Relaxed structures from a DFT study of (2,4-dimethylpentadienyl)(ethylcyclopentadienyl)ruthenium adsorbed on TiN(111), with a full layer of O in the places of the next N, and H on one O in three

They can include metastable forms and reference structures, such as a clean host or a free molecule. Learned potentials proposed many of the starting structures, and made any amorphous part.

A slab (C14H24N36O24RuTi48), relaxed in r2SCAN+rVV10 with the first 48 atoms held:
147
Lattice="10.3475 0 0 -5.1737 8.9612 0 0 0 34" pbc="T T F"
O 1.725 0 5
O 6.898 0 5
O -0.862 1.494 5
O 4.311 1.494 5
O 1.725 2.987 5
O 6.898 2.987 5
O -0.862 4.481 5
O 4.311 4.481 5
O -3.449 5.974 5
O 1.725 5.974 5
O -0.862 7.468 5
O 4.311 7.468 5
Ti 3.449 0 5.95
Ti 8.623 0 5.95
Ti 0.862 1.494 5.95
Ti 6.036 1.494 5.95
Ti -1.725 2.987 5.95
Ti 3.449 2.987 5.95
Ti 0.862 4.481 5.95
Ti 6.036 4.481 5.95
Ti -1.725 5.974 5.95
Ti 3.449 5.974 5.95
Ti -4.311 7.468 5.95
Ti 0.862 7.468 5.95
N 0 0 7.17
N 5.174 0 7.17
N 2.587 1.494 7.17
N 7.761 1.494 7.17
N 0 2.987 7.17
N 5.174 2.987 7.17
N -2.587 4.481 7.17
N 2.587 4.481 7.17
N 0 5.974 7.17
N 5.174 5.974 7.17
N -2.587 7.468 7.17
N 2.587 7.468 7.17
Ti 1.725 0 8.389
Ti 6.898 0 8.389
Ti -0.862 1.494 8.389
Ti 4.311 1.494 8.389
Ti 1.725 2.987 8.389
Ti 6.898 2.987 8.389
Ti -0.862 4.481 8.389
Ti 4.311 4.481 8.389
Ti -3.449 5.974 8.389
Ti 1.725 5.974 8.389
Ti -0.862 7.468 8.389
Ti 4.311 7.468 8.389
N 0.861 1.498 9.616
N 6.034 1.498 9.616
N -1.721 2.988 9.616
N 3.454 2.988 9.616
N 0.86 4.477 9.614
N 6.034 4.477 9.613
N -1.726 5.978 9.617
N 3.448 5.977 9.616
N -4.306 7.468 9.615
N 0.866 7.469 9.616
N -1.726 8.958 9.614
N 3.446 8.958 9.613
Ti 2.587 1.495 10.839
Ti 7.76 1.494 10.839
Ti 2.586 4.479 10.839
Ti 7.759 4.48 10.841
Ti 0 5.974 10.841
Ti 5.175 5.974 10.838
Ti 0 8.96 10.839
Ti 5.173 8.96 10.836
Ti 0 2.99 10.854
Ti 5.175 2.989 10.858
Ti -2.584 7.471 10.856
Ti 2.589 7.468 10.854
N -0.856 1.502 12.066
N 4.316 1.503 12.069
N 1.714 2.988 12.072
N 6.886 2.988 12.069
N -0.855 4.47 12.071
N 4.318 4.468 12.069
N -3.444 5.979 12.07
N 1.727 5.984 12.067
N -0.875 7.468 12.071
N 4.299 7.47 12.065
N -3.442 8.95 12.066
N 1.73 8.952 12.07
Ti 0.904 1.424 13.247
Ti 8.543 2.988 13.247
Ti 3.486 5.911 13.234
Ti 5.959 7.466 13.243
Ti 3.491 0.069 13.254
Ti 8.666 0.07 13.256
Ti 6.071 1.44 13.253
Ti 3.379 2.987 13.264
Ti 6.072 4.538 13.267
Ti 0.906 4.552 13.258
Ti -1.685 5.906 13.254
Ti 0.783 7.47 13.253
O 2.582 1.488 14.268
O 7.767 1.488 14.26
O 2.586 4.482 14.272
O 7.76 4.476 14.279
O 0 5.971 14.274
O 5.174 5.976 14.267
O 0.002 8.96 14.273
O 5.174 8.956 14.272
O -0.002 2.983 14.385
O 5.164 2.984 14.398
O -2.588 7.468 14.379
O 2.588 7.464 14.387
H -0.016 2.967 15.347
H -2.62 7.496 15.343
H 5.129 2.963 15.385
H 2.587 7.449 15.35
H 4.171 5.034 15.997
H 6.278 1.297 16.345
H 4.514 0.746 16.414
H 7.322 2.741 16.639
H 6.938 5.325 16.567
H 5.821 7.546 16.564
H 2.855 1.238 16.934
C 6.544 2.09 17.032
C 4.2 4.851 17.058
C 3.911 1.194 17.192
H -2.888 7.746 17.242
C -3.866 7.274 17.392
H 2.154 4.072 17.497
C 6.608 5.752 17.519
C 3.121 4.38 17.867
C 5.31 5.135 17.927
Ru 4.82 2.989 18.022
H -2.975 5.508 18.264
H -4.281 7.71 18.303
C 6.597 1.841 18.435
C 4.196 1.003 18.578
H 8.191 3.223 18.806
C 5.501 1.23 19.114
H 2.143 1.125 19.188
C 3.544 4.381 19.224
H 8.546 1.565 19.277
C 7.76 2.327 19.256
C 4.89 4.845 19.26
C 3.087 0.718 19.556
H -2.223 8.599 19.668
H 2.957 4.064 20.074
H 5.502 4.95 20.145
H 5.587 1.167 20.197
H 7.477 2.553 20.285
H 3.29 1.139 20.543

A slab (C14H24N36O24RuTi48), relaxed in r2SCAN+rVV10 with the first 48 atoms held:
147
Lattice="10.3475 0 0 -5.1737 8.9612 0 0 0 34" pbc="T T F"
O 1.725 0 5
O 6.898 0 5
O -0.862 1.494 5
O 4.311 1.494 5
O 1.725 2.987 5
O 6.898 2.987 5
O -0.862 4.481 5
O 4.311 4.481 5
O -3.449 5.974 5
O 1.725 5.974 5
O -0.862 7.468 5
O 4.311 7.468 5
Ti 3.449 0 5.95
Ti 8.623 0 5.95
Ti 0.862 1.494 5.95
Ti 6.036 1.494 5.95
Ti -1.725 2.987 5.95
Ti 3.449 2.987 5.95
Ti 0.862 4.481 5.95
Ti 6.036 4.481 5.95
Ti -1.725 5.974 5.95
Ti 3.449 5.974 5.95
Ti -4.311 7.468 5.95
Ti 0.862 7.468 5.95
N 0 0 7.17
N 5.174 0 7.17
N 2.587 1.494 7.17
N 7.761 1.494 7.17
N 0 2.987 7.17
N 5.174 2.987 7.17
N -2.587 4.481 7.17
N 2.587 4.481 7.17
N 0 5.974 7.17
N 5.174 5.974 7.17
N -2.587 7.468 7.17
N 2.587 7.468 7.17
Ti 1.725 0 8.389
Ti 6.898 0 8.389
Ti -0.862 1.494 8.389
Ti 4.311 1.494 8.389
Ti 1.725 2.987 8.389
Ti 6.898 2.987 8.389
Ti -0.862 4.481 8.389
Ti 4.311 4.481 8.389
Ti -3.449 5.974 8.389
Ti 1.725 5.974 8.389
Ti -0.862 7.468 8.389
Ti 4.311 7.468 8.389
N 0.861 1.498 9.616
N 6.034 1.497 9.616
N -1.719 2.988 9.616
N 3.453 2.988 9.616
N 0.86 4.478 9.615
N 6.035 4.478 9.614
N -1.726 5.978 9.616
N 3.447 5.979 9.616
N -4.307 7.469 9.615
N 0.866 7.468 9.616
N -1.727 8.958 9.613
N 3.447 8.958 9.614
Ti 0 -0.001 10.839
Ti 5.173 -0.001 10.838
Ti 2.587 1.494 10.838
Ti 7.76 1.495 10.838
Ti -2.585 4.479 10.839
Ti 2.587 4.48 10.84
Ti -0.002 5.974 10.842
Ti 5.172 5.975 10.837
Ti 0.003 2.988 10.856
Ti 5.176 2.991 10.854
Ti -2.586 7.47 10.857
Ti 2.586 7.469 10.854
N -0.857 1.503 12.067
N 4.316 1.501 12.068
N 1.712 2.988 12.07
N 6.887 2.986 12.068
N -0.857 4.474 12.073
N 4.316 4.469 12.067
N -3.444 5.984 12.067
N 1.729 5.983 12.069
N -0.876 7.467 12.069
N 4.299 7.468 12.07
N -3.444 8.95 12.068
N 1.732 8.951 12.068
Ti 0.903 1.426 13.247
Ti 8.546 2.988 13.249
Ti 6.073 4.547 13.243
Ti 3.49 5.904 13.248
Ti 0.782 7.468 13.246
Ti 3.484 0.055 13.256
Ti 8.665 0.072 13.255
Ti 6.077 1.425 13.251
Ti 3.37 2.987 13.252
Ti 0.902 4.551 13.26
Ti -1.688 5.919 13.263
Ti 5.966 7.47 13.259
O 5.178 0 14.261
O 2.591 1.491 14.27
O 7.76 1.492 14.274
O 2.587 4.479 14.274
O 7.757 4.476 14.269
O 0 5.975 14.279
O 5.173 5.968 14.266
O 5.169 8.959 14.268
O 0.005 2.981 14.385
O 5.173 2.986 14.387
O -2.603 7.467 14.392
O 2.584 7.466 14.386
H 0.016 2.972 15.35
H 2.548 7.475 15.348
H 5.168 2.995 15.35
H -2.649 7.503 15.379
H 7.093 5.223 16.163
H 3.651 0.194 16.344
H 1.953 0.884 16.387
H 4.813 6.523 16.597
H -0.622 7.611 16.593
H -1.524 3.69 16.658
H -0.619 5.191 16.792
H 0.248 0.587 16.913
C -1.342 8.316 17.003
C 6.744 5.569 17.125
C 1.303 0.515 17.167
C -0.903 4.285 17.333
C 5.517 6.246 17.366
H 0.006 3.721 17.562
Ru -3.167 7.574 17.978
C -2.922 5.399 18.377
C -1.276 8.512 18.413
C 1.605 0.655 18.553
C -1.673 4.603 18.61
H 0.206 6.998 18.731
C 5.421 6.509 18.764
C 2.868 0.263 19.099
H -0.455 0.826 19.128
H -1.954 3.661 19.099
C -0.173 7.893 19.226
H -1.03 5.127 19.324
H 4.603 7.008 19.263
H 0.664 8.594 19.314
C 6.6 5.993 19.386
C 0.531 1.069 19.525
H 0.562 2.154 19.673
H 2.95 0.299 20.183
H -0.498 7.627 20.234
H 6.819 6.013 20.444
H 0.645 0.593 20.5

A slab (C14H24N36O24RuTi48), relaxed in r2SCAN+rVV10 with the first 48 atoms held:
147
Lattice="10.3475 0 0 -5.1737 8.9612 0 0 0 34" pbc="T T F"
O 1.725 0 5
O 6.898 0 5
O -0.862 1.494 5
O 4.311 1.494 5
O 1.725 2.987 5
O 6.898 2.987 5
O -0.862 4.481 5
O 4.311 4.481 5
O -3.449 5.974 5
O 1.725 5.974 5
O -0.862 7.468 5
O 4.311 7.468 5
Ti 3.449 0 5.95
Ti 8.623 0 5.95
Ti 0.862 1.494 5.95
Ti 6.036 1.494 5.95
Ti -1.725 2.987 5.95
Ti 3.449 2.987 5.95
Ti 0.862 4.481 5.95
Ti 6.036 4.481 5.95
Ti -1.725 5.974 5.95
Ti 3.449 5.974 5.95
Ti -4.311 7.468 5.95
Ti 0.862 7.468 5.95
N 0 0 7.17
N 5.174 0 7.17
N 2.587 1.494 7.17
N 7.761 1.494 7.17
N 0 2.987 7.17
N 5.174 2.987 7.17
N -2.587 4.481 7.17
N 2.587 4.481 7.17
N 0 5.974 7.17
N 5.174 5.974 7.17
N -2.587 7.468 7.17
N 2.587 7.468 7.17
Ti 1.725 0 8.389
Ti 6.898 0 8.389
Ti -0.862 1.494 8.389
Ti 4.311 1.494 8.389
Ti 1.725 2.987 8.389
Ti 6.898 2.987 8.389
Ti -0.862 4.481 8.389
Ti 4.311 4.481 8.389
Ti -3.449 5.974 8.389
Ti 1.725 5.974 8.389
Ti -0.862 7.468 8.389
Ti 4.311 7.468 8.389
N 0.861 1.497 9.616
N 6.035 1.498 9.616
N -1.72 2.988 9.616
N 3.453 2.987 9.616
N 0.86 4.477 9.614
N 6.034 4.478 9.614
N -1.727 5.978 9.615
N 3.448 5.979 9.616
N -4.308 7.469 9.616
N 0.867 7.469 9.615
N -1.727 8.958 9.614
N 3.449 8.958 9.615
Ti 5.173 0 10.837
Ti 2.586 1.493 10.841
Ti 7.761 1.494 10.84
Ti 2.587 4.48 10.837
Ti 7.761 4.478 10.838
Ti -0.002 5.974 10.838
Ti 5.172 5.976 10.839
Ti -5.173 8.96 10.844
Ti 0.001 2.987 10.856
Ti 5.175 2.991 10.853
Ti -2.586 7.47 10.857
Ti 2.587 7.471 10.854
N -0.858 1.503 12.071
N 4.314 1.5 12.068
N 1.711 2.987 12.069
N 6.885 2.987 12.067
N -0.858 4.471 12.069
N 4.315 4.469 12.067
N -3.445 5.984 12.068
N 1.731 5.983 12.065
N -0.874 7.467 12.066
N 4.302 7.469 12.074
N -3.445 8.949 12.071
N 1.733 8.951 12.068
Ti 6.076 1.427 13.246
Ti 8.543 2.988 13.25
Ti 6.074 4.548 13.249
Ti 3.489 5.906 13.25
Ti 0.784 7.468 13.245
Ti 3.478 0.054 13.254
Ti 8.665 0.071 13.26
Ti 0.902 1.427 13.25
Ti 3.368 2.986 13.251
Ti 0.903 4.55 13.252
Ti -1.689 5.919 13.253
Ti 5.969 7.47 13.268
O 0 0 14.283
O 2.588 1.49 14.268
O 7.756 1.491 14.275
O 2.584 4.478 14.27
O 7.754 4.477 14.27
O 0.005 5.973 14.261
O 5.167 5.967 14.262
O 0.003 8.96 14.265
O -0.004 2.991 14.389
O 5.169 2.986 14.388
O -2.583 7.456 14.398
O 2.584 7.466 14.385
H 2.559 7.474 15.349
H -0.016 3.017 15.352
H 5.159 3.009 15.351
H -2.555 7.4 15.386
H 4.169 0.316 16.133
H -1.855 5.148 16.38
H 6.707 5.471 16.379
H 1.529 0.621 16.474
H 6.505 0.311 16.633
H -0.244 5.878 16.727
H 5.455 6.71 16.769
H 1.025 7.578 17.005
C 3.647 0.281 17.078
C -1.255 5.707 17.084
C 6.354 6.195 17.1
C 2.247 0.457 17.265
C 1.387 8.521 17.424
H 2.437 8.408 17.705
Ru -2.372 7.385 17.955
C 4.254 0.055 18.357
C -1.392 5.533 18.491
C 6.447 5.97 18.505
C 0.55 8.92 18.637
C 1.969 0.344 18.658
H 0.678 5.915 18.903
H 6.072 0.933 19.003
H 4.665 7.071 18.963
H 0.997 0.429 19.121
C -2.673 5.575 19.12
C 3.204 0.091 19.331
C -0.177 5.427 19.372
C 5.282 6.287 19.404
H 0.092 4.375 19.512
H 4.648 5.402 19.52
H 0.714 8.216 19.459
H -2.675 5.533 20.207
H -0.339 5.869 20.358
H 5.601 6.61 20.397
H -1.84 8.937 20.398

A slab (C14H24N36O24RuTi48), relaxed in r2SCAN+rVV10 with the first 48 atoms held:
147
Lattice="10.3475 0 0 -5.1737 8.9612 0 0 0 34" pbc="T T F"
O 1.725 0 5
O 6.898 0 5
O -0.862 1.494 5
O 4.311 1.494 5
O 1.725 2.987 5
O 6.898 2.987 5
O -0.862 4.481 5
O 4.311 4.481 5
O -3.449 5.974 5
O 1.725 5.974 5
O -0.862 7.468 5
O 4.311 7.468 5
Ti 3.449 0 5.95
Ti 8.623 0 5.95
Ti 0.862 1.494 5.95
Ti 6.036 1.494 5.95
Ti -1.725 2.987 5.95
Ti 3.449 2.987 5.95
Ti 0.862 4.481 5.95
Ti 6.036 4.481 5.95
Ti -1.725 5.974 5.95
Ti 3.449 5.974 5.95
Ti -4.311 7.468 5.95
Ti 0.862 7.468 5.95
N 0 0 7.17
N 5.174 0 7.17
N 2.587 1.494 7.17
N 7.761 1.494 7.17
N 0 2.987 7.17
N 5.174 2.987 7.17
N -2.587 4.481 7.17
N 2.587 4.481 7.17
N 0 5.974 7.17
N 5.174 5.974 7.17
N -2.587 7.468 7.17
N 2.587 7.468 7.17
Ti 1.725 0 8.389
Ti 6.898 0 8.389
Ti -0.862 1.494 8.389
Ti 4.311 1.494 8.389
Ti 1.725 2.987 8.389
Ti 6.898 2.987 8.389
Ti -0.862 4.481 8.389
Ti 4.311 4.481 8.389
Ti -3.449 5.974 8.389
Ti 1.725 5.974 8.389
Ti -0.862 7.468 8.389
Ti 4.311 7.468 8.389
N 0.86 1.497 9.616
N 6.034 1.498 9.616
N -1.721 2.988 9.615
N 3.453 2.988 9.616
N 0.86 4.478 9.613
N 6.033 4.478 9.614
N -1.726 5.979 9.616
N 3.448 5.978 9.616
N -4.308 7.468 9.616
N 0.866 7.468 9.616
N -1.727 8.957 9.614
N 3.447 8.958 9.613
Ti 5.173 -0.001 10.839
Ti 2.586 1.493 10.838
Ti 7.76 1.494 10.837
Ti 2.587 4.479 10.838
Ti 7.759 4.481 10.839
Ti -0.002 5.974 10.838
Ti 5.172 5.975 10.842
Ti 5.173 8.96 10.839
Ti 0.002 2.99 10.854
Ti 5.175 2.988 10.854
Ti -2.588 7.468 10.857
Ti 2.588 7.47 10.857
N -0.859 1.501 12.066
N 4.315 1.502 12.067
N 1.711 2.986 12.066
N 6.884 2.989 12.069
N -0.856 4.468 12.068
N 4.316 4.474 12.073
N -3.444 5.982 12.07
N 1.73 5.983 12.068
N -0.874 7.467 12.07
N 4.299 7.466 12.07
N -3.442 8.949 12.069
N 1.728 8.952 12.065
Ti 0.903 1.426 13.247
Ti 6.075 1.424 13.247
Ti 3.368 2.987 13.246
Ti 8.543 2.987 13.249
Ti -1.684 5.905 13.249
Ti 3.49 0.069 13.258
Ti 8.653 0.057 13.251
Ti 0.903 4.548 13.251
Ti 6.076 4.553 13.259
Ti 3.484 5.918 13.264
Ti 0.794 7.472 13.255
Ti 5.958 7.466 13.251
O 0 -0.001 14.268
O 5.171 0.002 14.268
O 2.584 1.489 14.273
O 7.76 1.492 14.266
O 2.584 4.471 14.263
O 7.759 4.476 14.273
O 0.002 5.966 14.269
O 5.171 5.97 14.28
O -0.004 2.983 14.387
O 5.168 2.985 14.387
O -2.583 7.46 14.386
O 2.578 7.479 14.39
H 5.136 2.993 15.349
H -2.586 7.442 15.35
H -0.012 2.986 15.35
H 2.53 7.51 15.377
H 9.395 0.238 16.18
H 1.703 5.713 16.335
H 0.234 6.814 16.393
H 7.112 1.542 16.602
H 3.489 5.715 16.598
H -3.938 8.46 16.674
H 5.55 6.932 16.809
H -0.371 8.436 16.914
C 2.513 5.979 17.002
C 8.91 0.36 17.138
C 0.228 7.565 17.17
C -4.151 7.626 17.35
C 7.703 1.073 17.373
H -3.212 7.115 17.582
Ru 2.223 7.925 17.982
C 2.375 5.818 18.411
C 4.221 8.817 18.391
C 0.261 7.235 18.556
C 5.538 8.139 18.626
H 4.431 5.31 18.728
C 7.419 1.019 18.77
C 1.239 6.344 19.099
H -4.136 8.857 19.111
H -0.933 8.922 19.134
C 3.467 5.18 19.223
H 6.572 1.469 19.264
H 3.29 4.103 19.307
H 5.407 7.324 19.344
C 8.459 0.264 19.396
C -0.64 7.949 19.53
H -1.558 7.371 19.679
H 3.531 5.593 20.232
H 1.251 6.252 20.182
H 8.546 0.062 20.454
H -0.17 8.092 20.505

The free adsorbate (C14H20Ru), relaxed in r2SCAN+rVV10:
35
C14H20Ru
Ru -0.351 -0.359 -0.049
C -1.24 1.425 -0.949
C 0.02 1.807 -0.401
C 1.163 2.405 -1.154
C 1.058 3.93 -1.219
C -0.037 1.588 1.008
C -1.323 1.07 1.336
C -2.073 0.964 0.126
H -1.517 1.493 -1.99
H 2.104 2.121 -0.674
H 1.188 1.988 -2.163
H 1.052 4.363 -0.218
H 0.135 4.233 -1.717
H 1.897 4.357 -1.77
H 0.771 1.779 1.701
H -1.674 0.818 2.326
H -3.093 0.625 0.036
C 1.469 -1.155 -0.91
C 1.336 -1.609 0.438
C 2.382 -1.274 1.467
C 0.147 -2.264 0.885
C -1.075 -2.374 0.156
C -2.316 -2.759 0.915
C -1.15 -1.988 -1.218
H 2.298 -0.471 -1.08
H 1.281 -1.809 -1.749
H 2.887 -0.344 1.206
H 3.144 -2.059 1.499
H 1.958 -1.171 2.467
H 0.091 -2.48 1.949
H -2.247 -2.501 1.973
H -2.485 -3.837 0.837
H -3.19 -2.263 0.493
H -0.45 -2.366 -1.95
H -2.16 -1.884 -1.608

A slab (C14H24N36O24RuTi48), relaxed in rev-vdW-DF2 with the first 48 atoms held:
147
Lattice="10.362 0 0 -5.181 8.9737 0 0 0 34.0476" pbc="T T F"
O 1.727 0 5.007
O 6.908 0 5.007
O -0.863 1.496 5.007
O 4.317 1.496 5.007
O 1.727 2.991 5.007
O 6.908 2.991 5.007
O -0.863 4.487 5.007
O 4.317 4.487 5.007
O -3.454 5.982 5.007
O 1.727 5.982 5.007
O -0.863 7.479 5.007
O 4.317 7.479 5.007
Ti 3.454 0 5.958
Ti 8.635 0 5.958
Ti 0.863 1.496 5.958
Ti 6.045 1.496 5.958
Ti -1.727 2.991 5.958
Ti 3.454 2.991 5.958
Ti 0.863 4.487 5.958
Ti 6.045 4.487 5.958
Ti -1.727 5.982 5.958
Ti 3.454 5.982 5.958
Ti -4.317 7.479 5.958
Ti 0.863 7.479 5.958
N 0 0 7.18
N 5.181 0 7.18
N 2.591 1.496 7.18
N 7.772 1.496 7.18
N 0 2.991 7.18
N 5.181 2.991 7.18
N -2.591 4.487 7.18
N 2.591 4.487 7.18
N 0 5.982 7.18
N 5.181 5.982 7.18
N -2.591 7.479 7.18
N 2.591 7.479 7.18
Ti 1.727 0 8.401
Ti 6.908 0 8.401
Ti -0.863 1.496 8.401
Ti 4.317 1.496 8.401
Ti 1.727 2.991 8.401
Ti 6.908 2.991 8.401
Ti -0.863 4.487 8.401
Ti 4.317 4.487 8.401
Ti -3.454 5.982 8.401
Ti 1.727 5.982 8.401
Ti -0.863 7.479 8.401
Ti 4.317 7.479 8.401
N 0.863 1.501 9.63
N 6.043 1.5 9.629
N -1.722 2.993 9.629
N 3.459 2.993 9.629
N 0.862 4.484 9.627
N 6.043 4.483 9.627
N -1.728 5.987 9.63
N 3.453 5.986 9.629
N -4.312 7.479 9.628
N 0.868 7.479 9.629
N -1.728 8.971 9.627
N 3.452 8.971 9.627
Ti 0.001 0 10.85
Ti 5.182 0 10.853
Ti 2.592 1.498 10.855
Ti 7.772 1.496 10.853
Ti 0.001 2.995 10.87
Ti 5.183 2.994 10.873
Ti -2.591 4.487 10.855
Ti 2.59 4.486 10.854
Ti 0.001 5.983 10.855
Ti 5.183 5.983 10.852
Ti -2.587 7.482 10.87
Ti 2.593 7.479 10.868
N -0.856 1.504 12.081
N 4.323 1.507 12.083
N 1.718 2.993 12.088
N 6.897 2.993 12.083
N -0.855 4.477 12.086
N 4.325 4.475 12.083
N -3.448 5.988 12.083
N 1.731 5.992 12.082
N -0.875 7.479 12.084
N 4.306 7.481 12.079
N -3.446 8.964 12.081
N 1.733 8.966 12.084
Ti 3.497 0.07 13.27
Ti 8.678 0.07 13.272
Ti 0.906 1.427 13.266
Ti 6.078 1.444 13.27
Ti 3.387 2.992 13.283
Ti 8.557 2.993 13.264
Ti 6.081 4.544 13.281
Ti 0.909 4.558 13.276
Ti -1.686 5.915 13.27
Ti 3.492 5.92 13.253
Ti 0.785 7.481 13.269
Ti 5.969 7.477 13.258
O 2.588 1.49 14.298
O 7.778 1.49 14.285
O 2.592 4.489 14.301
O 7.772 4.484 14.304
O 0.001 5.981 14.301
O 5.182 5.985 14.292
O 0.002 8.973 14.298
O 5.182 8.969 14.298
O -0.001 2.987 14.411
O 5.176 2.991 14.428
O -2.589 7.48 14.399
O 2.592 7.476 14.412
H -0.016 2.973 15.384
H 5.159 2.989 15.428
H -2.614 7.514 15.373
H 2.589 7.463 15.386
H 4.229 5.085 16.07
H 6.499 1.417 16.415
H 4.749 0.793 16.494
H 7.004 5.467 16.581
H 5.802 7.673 16.632
H 7.496 2.906 16.718
H 3.068 1.267 16.998
C 6.738 2.219 17.113
C 4.287 4.904 17.138
H -2.888 7.913 17.238
C 4.13 1.243 17.269
C -3.852 7.41 17.433
C 6.683 5.888 17.549
H 2.263 4.063 17.629
C 3.237 4.402 17.977
C 5.41 5.23 17.986
Ru 4.985 3.068 18.106
H -2.882 5.661 18.278
H -4.237 7.836 18.373
C 6.801 1.964 18.52
C 4.413 1.06 18.662
H 8.387 3.374 18.894
C 5.717 1.319 19.199
H 2.348 1.139 19.281
C 7.961 2.465 19.343
C 3.69 4.43 19.331
C 5.025 4.939 19.335
H 8.76 1.704 19.363
C 3.307 0.737 19.639
H -1.994 8.618 19.73
H 3.127 4.102 20.202
H 5.655 5.074 20.212
H 5.808 1.251 20.289
H 7.675 2.686 20.382
H 3.507 1.142 20.642

A slab (C14H24N36O24RuTi48), relaxed in vdW-DF2 with the first 48 atoms held:
147
Lattice="10.6041 0 0 -5.3021 9.1834 0 0 0 34.8432" pbc="T T F"
O 1.768 0 5.124
O 7.069 0 5.124
O -0.883 1.531 5.124
O 4.418 1.531 5.124
O 1.768 3.061 5.124
O 7.069 3.061 5.124
O -0.883 4.592 5.124
O 4.418 4.592 5.124
O -3.535 6.122 5.124
O 1.768 6.122 5.124
O -0.883 7.653 5.124
O 4.418 7.653 5.124
Ti 3.534 0 6.098
Ti 8.837 0 6.098
Ti 0.883 1.531 6.098
Ti 6.186 1.531 6.098
Ti -1.768 3.061 6.098
Ti 3.534 3.061 6.098
Ti 0.883 4.592 6.098
Ti 6.186 4.592 6.098
Ti -1.768 6.122 6.098
Ti 3.534 6.122 6.098
Ti -4.418 7.653 6.098
Ti 0.883 7.653 6.098
N 0 0 7.348
N 5.302 0 7.348
N 2.651 1.531 7.348
N 7.953 1.531 7.348
N 0 3.061 7.348
N 5.302 3.061 7.348
N -2.651 4.592 7.348
N 2.651 4.592 7.348
N 0 6.122 7.348
N 5.302 6.122 7.348
N -2.651 7.653 7.348
N 2.651 7.653 7.348
Ti 1.768 0 8.597
Ti 7.069 0 8.597
Ti -0.883 1.531 8.597
Ti 4.418 1.531 8.597
Ti 1.768 3.061 8.597
Ti 7.069 3.061 8.597
Ti -0.883 4.592 8.597
Ti 4.418 4.592 8.597
Ti -3.535 6.122 8.597
Ti 1.768 6.122 8.597
Ti -0.883 7.653 8.597
Ti 4.418 7.653 8.597
N 6.184 4.588 9.85
N 0.882 1.536 9.853
N 6.184 1.536 9.852
N -1.762 3.063 9.853
N 3.54 3.062 9.852
N 0.881 4.587 9.851
N -1.769 6.127 9.853
N 3.533 6.126 9.852
N -4.412 7.654 9.852
N 0.889 7.654 9.852
N -1.769 9.18 9.85
N 3.532 9.18 9.85
Ti 2.651 1.532 11.1
Ti 7.953 1.531 11.098
Ti 0 3.065 11.13
Ti 5.304 3.065 11.132
Ti -2.652 4.592 11.101
Ti 2.65 4.589 11.098
Ti 0.001 6.122 11.101
Ti 5.304 6.122 11.097
Ti -2.647 7.658 11.13
Ti 2.654 7.654 11.127
Ti -5.302 9.182 11.096
Ti 0.001 9.182 11.097
N -0.878 1.538 12.364
N 4.422 1.539 12.363
N 1.758 3.062 12.369
N 7.06 3.063 12.364
N -0.877 4.583 12.368
N 4.424 4.582 12.364
N -3.53 6.128 12.365
N 1.77 6.13 12.363
N -0.893 7.653 12.366
N 4.408 7.656 12.362
N -3.528 9.175 12.364
N 1.773 9.175 12.365
Ti 3.584 0.081 13.582
Ti 8.886 0.084 13.588
Ti 0.934 1.451 13.579
Ti 6.227 1.466 13.576
Ti 3.452 3.062 13.592
Ti 8.745 3.064 13.578
Ti 0.935 4.675 13.59
Ti 6.23 4.663 13.594
Ti -1.72 6.043 13.582
Ti 3.579 6.049 13.562
Ti 0.792 7.657 13.582
Ti 6.097 7.651 13.573
O 5.305 0 14.605
O 2.65 1.526 14.608
O 7.956 1.526 14.597
O 2.652 4.593 14.609
O 7.952 4.59 14.615
O 0.002 6.121 14.61
O 5.303 6.123 14.602
O 5.301 9.179 14.608
O -0.001 3.058 14.727
O 5.297 3.06 14.731
O -2.649 7.655 14.718
O 2.652 7.651 14.726
H -0.013 3.045 15.697
H 5.277 3.051 15.72
H 2.649 7.637 15.697
H -2.655 7.681 15.688
H 4.296 5.174 16.464
H 6.679 1.465 16.847
H 4.913 0.771 16.892
H 5.793 7.788 17.043
H 7.056 5.611 17.079
H 7.663 2.938 17.193
H 3.21 1.134 17.372
C 4.317 4.995 17.523
C 6.909 2.245 17.557
H -3.159 8.06 17.642
C 4.258 1.161 17.657
H 2.294 4.126 17.936
C -4.114 7.564 17.853
C 6.685 6.034 18.018
C 3.242 4.473 18.319
C 5.401 5.345 18.413
Ru 5.045 3.094 18.508
H -3.154 5.845 18.779
H -4.505 8.01 18.772
C 6.916 1.982 18.964
C 4.541 0.998 19.052
H 8.442 3.447 19.415
C 5.828 1.305 19.614
H 2.464 0.992 19.662
C 3.641 4.511 19.692
C 4.967 5.048 19.749
C 8.045 2.519 19.833
H 8.868 1.796 19.863
C 3.426 0.615 20.018
H -1.96 8.708 20.081
H 3.051 4.184 20.535
H 5.55 5.2 20.646
H 5.903 1.221 20.695
H 7.724 2.71 20.86
H 3.601 1.002 21.024
